Relaxed crystal structures

Cs2WOF6 (Cm), relaxed in HSE06:
{"group": "Cm", "cell": {"a": 11.263, "b": 6.555, "c": 5.481, "beta": 86.92}, "sites": [["Cs", "2a", 0.329, 0, 0.701], ["Cs", "2a", 0.657, 0, 0.3315], ["W", "2a", -0.0132, 0, -0.0173], ["O", "2a", 0.855, 0, 0.8417], ["F", "2a", 0.1426, 0, 0.1437], ["F", "2a", 0.9156, 0, 0.3107], ["F", "4b", 0.9664, 0.2827, 0.0896], ["F", "4b", 0.0713, 0.1766, 0.7437]]}

Cs2WOF6 (Cc), relaxed in HSE06:
{"group": "Cc", "cell": {"a": 16.243, "b": 6.927, "c": 11.21, "beta": 138.88}, "sites": [["Cs", "4a", 0, 0.095, 0], ["Cs", "4a", 0.1591, 0.3979, 0.8398], ["W", "4a", 0.3375, 0.0658, 0.6826], ["O", "4a", 0.4655, 0.0626, 0.9134], ["F", "4a", 0.1875, 0.0515, 0.4134], ["F", "4a", 0.2234, 0.1552, 0.6808], ["F", "4a", 0.2593, 0.1631, 0.1703], ["F", "4a", 0.3282, 0.3467, 0.6632], ["F", "4a", 0.3974, 0.1679, 0.1644], ["F", "4a", 0.4255, 0.1475, 0.6363]]}

Cs2WO3(TeO3) (P21/m), relaxed in HSE06:
{"group": "P2_1/m", "cell": {"a": 13.576, "b": 6.456, "c": 5.379, "beta": 102.3}, "sites": [["Cs", "2e", 0.0525, 0.75, 0.3168], ["Cs", "2e", 0.3258, 0.75, 0.8932], ["Te", "2e", 0.4186, 0.25, 0.4828], ["W", "2e", 0.1944, 0.25, 0.1782], ["O", "4f", 0.3175, 0.0557, 0.3502], ["O", "2e", 0.4239, 0.25, 0.8218], ["O", "4f", 0.1551, 0.038, 0.9772], ["O", "2e", 0.1128, 0.25, 0.3867]]}

K2WO3(TeO3) (P21/m), relaxed in HSE06:
{"group": "P2_1/m", "cell": {"a": 13.968, "b": 5.934, "c": 4.716, "beta": 109.34}, "sites": [["K", "2e", 0.0592, 0.75, 0.391], ["K", "2e", 0.3044, 0.75, 0.9853], ["Te", "2e", 0.4042, 0.25, 0.6404], ["W", "2e", 0.1821, 0.25, 0.1879], ["O", "4f", 0.3018, 0.0385, 0.4588], ["O", "2e", 0.4054, 0.25, 1.0288], ["O", "4f", 0.1494, 0.019, 0.9428], ["O", "2e", 0.0883, 0.25, 0.3539]]}

K2WO3(TeO3) (P213), relaxed in HSE06:
{"group": "P2_13", "cell": {"a": 8.631}, "sites": [["K", "4a", 0.5166, 0.5166, 0.5166], ["K", "4a", 0.0127, 0.0127, 0.0127], ["Te", "4a", 0.7819, 0.7819, 0.7819], ["W", "4a", 0.2631, 0.2631, 0.2631], ["O", "12b", 0.2654, 0.0612, 0.2975], ["O", "12b", 0.3073, 0.51, 0.2687]]}

Rb2WO3(TeO3) (P213), relaxed in HSE06:
{"group": "P2_13", "cell": {"a": 8.779}, "sites": [["Rb", "4a", 0.5174, 0.5174, 0.5174], ["Rb", "4a", 0.0198, 0.0198, 0.0198], ["Te", "4a", 0.7864, 0.7864, 0.7864], ["W", "4a", 0.2611, 0.2611, 0.2611], ["O", "12b", 0.2687, 0.0621, 0.2876], ["O", "12b", 0.3017, 0.5074, 0.2626]]}

Na2WO3(TeO3) (P213), relaxed in HSE06:
{"group": "P2_13", "cell": {"a": 8.449}, "sites": [["Na", "4a", 0.5284, 0.5284, 0.5284], ["Na", "4a", -0.0126, -0.0126, -0.0126], ["Te", "4a", 0.7781, 0.7781, 0.7781], ["W", "4a", 0.2919, 0.2919, 0.2919], ["O", "12b", 0.2701, 0.0935, 0.3574], ["O", "12b", 0.3661, 0.5351, 0.2945]]}

Cs2WO3(SeO3) (Pnma), relaxed in HSE06:
{"group": "Pnma", "cell": {"a": 7.728, "b": 6.797, "c": 15.201}, "sites": [["Cs", "4c", 0.3545, 0.75, 0.1982], ["Cs", "4c", 0.6193, 0.25, 0.5335], ["Se", "4c", 0.075, 0.25, 0.4273], ["W", "4c", 0.1067, 0.25, 0.2317], ["O", "4c", 0.3433, 0.25, 0.2333], ["O", "4c", 0.2414, 0.25, 0.4945], ["O", "8d", 0.0709, 0.0453, 0.1646], ["O", "8d", 0.1129, 0.0677, 0.3513]]}

Cs2WO3(TeO3) (Pnma), relaxed in HSE06:
{"group": "Pnma", "cell": {"a": 7.736, "b": 6.853, "c": 15.593}, "sites": [["Cs", "4c", 0.3556, 0.75, 0.2046], ["Cs", "4c", 0.6002, 0.25, 0.5394], ["Te", "4c", 0.0555, 0.25, 0.4261], ["W", "4c", 0.1137, 0.25, 0.2303], ["O", "4c", 0.3506, 0.25, 0.2331], ["O", "4c", 0.2332, 0.25, 0.5023], ["O", "8d", 0.0779, 0.0488, 0.1639], ["O", "8d", 0.1173, 0.0608, 0.3448]]}

Rb2WO3(SeO3) (Pnma), relaxed in HSE06:
{"group": "Pnma", "cell": {"a": 7.606, "b": 6.406, "c": 14.773}, "sites": [["Rb", "4c", 0.3446, 0.75, 0.1952], ["Rb", "4c", 0.6193, 0.25, 0.5354], ["Se", "4c", 0.0741, 0.25, 0.432], ["W", "4c", 0.0904, 0.25, 0.2304], ["O", "4c", 0.3342, 0.25, 0.2312], ["O", "4c", 0.2481, 0.25, 0.4977], ["O", "8d", 0.0583, 0.0324, 0.1614], ["O", "8d", 0.1071, 0.0559, 0.3534]]}

Tl2WO3(TeO3) (P213), relaxed in r2SCAN:
{"group": "P2_13", "cell": {"a": 8.713}, "sites": [["Tl", "4a", 0.5218, 0.5218, 0.5218], ["Tl", "4a", 0.0167, 0.0167, 0.0167], ["Te", "4a", 0.7812, 0.7812, 0.7812], ["W", "4a", 0.2675, 0.2675, 0.2675], ["O", "12b", 0.2776, 0.0652, 0.2933], ["O", "12b", 0.311, 0.5122, 0.2719]]}

Rb2WO3(TeO3) (P-43m), relaxed in r2SCAN:
{"group": "P-43m", "cell": {"a": 8.675}, "sites": [["Rb", "1a", 0, 0, 0], ["Rb", "1b", 0.5, 0.5, 0.5], ["Rb", "3c", 0, 0.5, 0.5], ["Rb", "3d", 0.5, 0, 0], ["W", "4e", 0.2484, 0.2484, 0.2484], ["Te", "4e", 0.7819, 0.7819, 0.7819], ["O", "12i", 0.2311, 0.2311, 0.4519], ["O", "12i", 0.2325, 0.2325, 0.9986]]}

Cs2WO3(TeO3) (P213), relaxed in HSE06:
{"group": "P2_13", "cell": {"a": 9.129}, "sites": [["Cs", "4a", 0.5233, 0.5233, 0.5233], ["Cs", "4a", 0.029, 0.029, 0.029], ["Te", "4a", 0.7963, 0.7963, 0.7963], ["W", "4a", 0.2689, 0.2689, 0.2689], ["O", "12b", 0.2735, 0.0784, 0.2966], ["O", "12b", 0.3158, 0.5088, 0.2611]]}
